Relaxed surfaces of As9LiGa6 (F-43m)

Miller indices refer to the conventional cell with roughly a = 11.4 Å. A slab's termination, or an adsorbate's site, needn't be the most stable one. Unless it was free, the lattice is the bulk crystal's, which may come from another functional.

A (110) slab (27 As, 18 Ga and 3 Li atoms), relaxed in r2SCAN:
48
Lattice="8.0288 0 0 0 11.3544 0 0 0 26.2652" pbc="T T F"
As 0 4.505 6.837
As 4.014 4.479 7.154
Ga 1.876 3.273 7.668
Ga 6.153 3.273 7.668
Li 4.014 10.98 8.796
As 2.149 1.285 9.004
As 5.88 1.285 9.004
As 2.016 7.169 9.01
As 6.012 7.169 9.01
Ga 0 5.627 9.124
As 4.014 5.725 9.238
Ga 0 0.409 9.505
Ga 1.931 2.75 11.024
Ga 6.098 2.75 11.024
As 4.014 9.913 11.003
As 0 4.193 11.108
As 0 9.81 11.092
As 4.014 4.158 11.213
Ga 2.155 8.367 11.191
Ga 5.874 8.367 11.191
As 2.088 1.345 13.133
As 5.941 1.345 13.133
Li 0 5.476 13.133
Ga 4.014 5.794 13.133
As 1.897 6.973 13.133
As 6.132 6.973 13.133
Ga 4.014 11.024 13.133
As 0 11.261 13.133
As 4.014 4.158 15.052
Ga 2.155 8.367 15.074
Ga 5.874 8.367 15.074
Ga 1.931 2.75 15.242
Ga 6.098 2.75 15.242
As 0 4.193 15.157
As 0 9.81 15.173
As 4.014 9.913 15.262
Ga 0 0.409 16.76
As 4.014 5.725 17.027
Ga 0 5.627 17.141
As 2.149 1.285 17.261
As 5.88 1.285 17.261
As 2.016 7.169 17.255
As 6.012 7.169 17.255
Li 4.014 10.98 17.469
Ga 1.876 3.273 18.598
Ga 6.153 3.273 18.598
As 4.014 4.479 19.111
As 0 4.505 19.428

A (100) slab (18 As, 12 Ga and 2 Li atoms), relaxed in r2SCAN with the first 12 atoms held:
32
Lattice="8.0288 0 0 0 8.0288 0 0 0 25.2407" pbc="T T F"
As 1.938 4.014 11.239
As 6.09 4.014 11.239
As 1.926 0 11.345
As 6.103 0 11.345
Ga 4.014 0 12.534
Li 0 0 12.707
As 4.014 4.014 12.707
Ga 0 4.014 12.881
As 0 1.926 14.069
As 0 6.103 14.069
As 4.014 1.938 14.175
As 4.014 6.09 14.175
As 0.733 0 7.535
Li 1.959 4.014 7.757
Ga 3.26 0 7.955
As 3.996 2.229 8.28
As 3.996 5.799 8.28
As 0.035 2.107 8.47
As 0.035 5.922 8.47
Ga 5.93 1.889 9.82
Ga 5.93 6.14 9.82
Ga 2.119 1.924 9.905
Ga 2.119 6.105 9.905
Ga 1.966 2.11 15.549
Ga 6.062 2.117 15.544
Ga 1.966 5.918 15.549
Ga 6.062 5.911 15.544
As 2.779 0 16.709
As 5.229 0 16.68
As 2.295 4.014 17.162
As 5.729 4.014 17.161
Ga 8.027 4.014 17.222

A (111) slab (36 As, 24 Ga and 4 Li atoms), relaxed in r2SCAN with the first 18 atoms held:
64
Lattice="8.0288 0 0 0 13.9062 0 0 0 27.1709" pbc="T T F"
As 4.014 0.094 12.799
As 2.088 3.43 12.799
As 5.941 3.43 12.799
As 0 7.047 12.799
As 1.926 10.383 12.799
As 6.103 10.383 12.799
As 0 0 12.85
As 4.014 6.953 12.85
Ga 0 2.46 13.485
Ga 1.884 5.723 13.485
Ga 6.144 5.723 13.485
Ga 4.014 9.413 13.485
Ga 2.13 12.676 13.485
Ga 5.899 12.676 13.485
Li 4.014 2.318 13.585
Li 0 9.271 13.585
As 4.014 2.318 15.945
As 0 9.271 15.945
Li 0 2.426 8.012
As 0 4.638 9.289
As 2.025 8.041 9.332
As 6.004 8.041 9.332
As 0 11.608 9.323
As 1.952 1.173 9.397
As 6.077 1.173 9.397
As 4.014 4.66 9.378
As 4.014 11.545 9.859
Ga 4.014 0.037 10.333
Ga 1.927 10.34 10.333
Ga 6.101 10.34 10.333
Ga 1.937 3.564 10.387
Ga 6.092 3.564 10.387
Ga 0 6.871 10.353
As 4.014 6.937 10.361
As 0 13.874 10.384
As 0 2.323 15.992
As 2.028 5.775 15.995
As 6.001 5.775 15.995
As 4.014 9.152 16.007
As 1.897 12.832 16.001
As 6.132 12.832 16.001
As 4.014 11.601 16.723
Ga 1.905 8.1 16.901
Ga 6.124 8.1 16.901
Ga 0 11.496 16.929
Ga 2.066 1.271 16.967
Ga 5.963 1.271 16.967
Ga 4.014 4.527 16.963
As 0 4.643 16.963
As 4.014 11.626 19.219
Ga 4.014 0.346 19.447
As 2.095 8.004 19.405
As 5.934 8.004 19.405
Ga 1.797 10.372 19.448
Ga 6.231 10.372 19.448
As 0 11.942 19.424
As 1.726 1.049 19.453
As 6.303 1.049 19.453
As 4.014 4.717 19.464
Ga 1.971 3.439 19.811
Ga 6.057 3.439 19.811
Ga 0 6.866 19.799
Li 4.014 6.943 20.494
As 0 4.616 20.759

A (331) slab (36 As, 24 Ga and 4 Li atoms), relaxed in r2SCAN with the first 32 atoms held:
64
Lattice="8.0288 0 0 4.0144 17.4983 0 0 0 26.08" pbc="T T F"
As 5.953 14.322 11.018
As 10.105 14.322 11.018
As 4.014 5.494 11.107
As 8.029 5.6 11.095
Ga 1.884 4.116 11.235
Ga 6.144 4.116 11.235
Ga 4.014 12.724 11.395
As 8.029 12.893 11.355
As 4.014 0.037 12.24
As 6.103 8.693 12.345
As 9.955 8.693 12.345
As 4.014 17.435 12.276
Ga 4.014 7.537 12.618
Li 8.029 7.368 12.657
Ga 6.144 16.145 12.777
Ga 9.913 16.145 12.777
As 2.076 3.271 13.623
As 5.953 3.271 13.623
As 8.029 11.941 13.712
As 4.014 12.047 13.7
Ga 5.899 10.563 13.84
Ga 10.159 10.563 13.84
Ga 4.014 1.673 14
As 8.029 1.842 13.96
As 8.029 6.484 14.845
As 4.014 6.384 14.881
As 5.941 15.14 14.95
As 10.117 15.14 14.95
Ga 8.029 13.983 15.222
Li 4.014 13.814 15.262
Ga 1.884 5.093 15.382
Ga 6.144 5.093 15.382
As 8.029 4.837 6.814
As 4.014 4.918 7.129
Ga 1.886 3.842 7.888
Ga 6.143 3.842 7.888
As 1.997 7.918 8.259
As 6.032 7.918 8.259
Ga 8.029 6.454 8.787
As 4.014 6.609 8.888
As 8.029 11.155 9.607
As 2.144 2.212 9.653
As 5.885 2.212 9.653
Li 4.014 0.559 9.826
As 4.014 10.863 9.906
Ga 6.11 9.613 10.069
Ga 9.948 9.613 10.069
Ga 8.029 1.423 10.284
As 6.003 9.843 16.252
As 10.055 9.843 16.252
Ga 6.003 17.166 16.26
Ga 10.055 17.166 16.26
As 4.014 1 16.402
As 4.014 8.381 16.385
Ga 8.029 8.331 16.462
As 8.029 0.428 17.501
Ga 8.029 2.881 17.526
As 2.072 4.081 17.631
As 5.957 4.081 17.631
Li 4.014 2.71 18.162
Ga 1.853 6.337 18.457
Ga 6.176 6.337 18.457
As 4.014 7.596 18.688
As 8.029 7.761 18.957
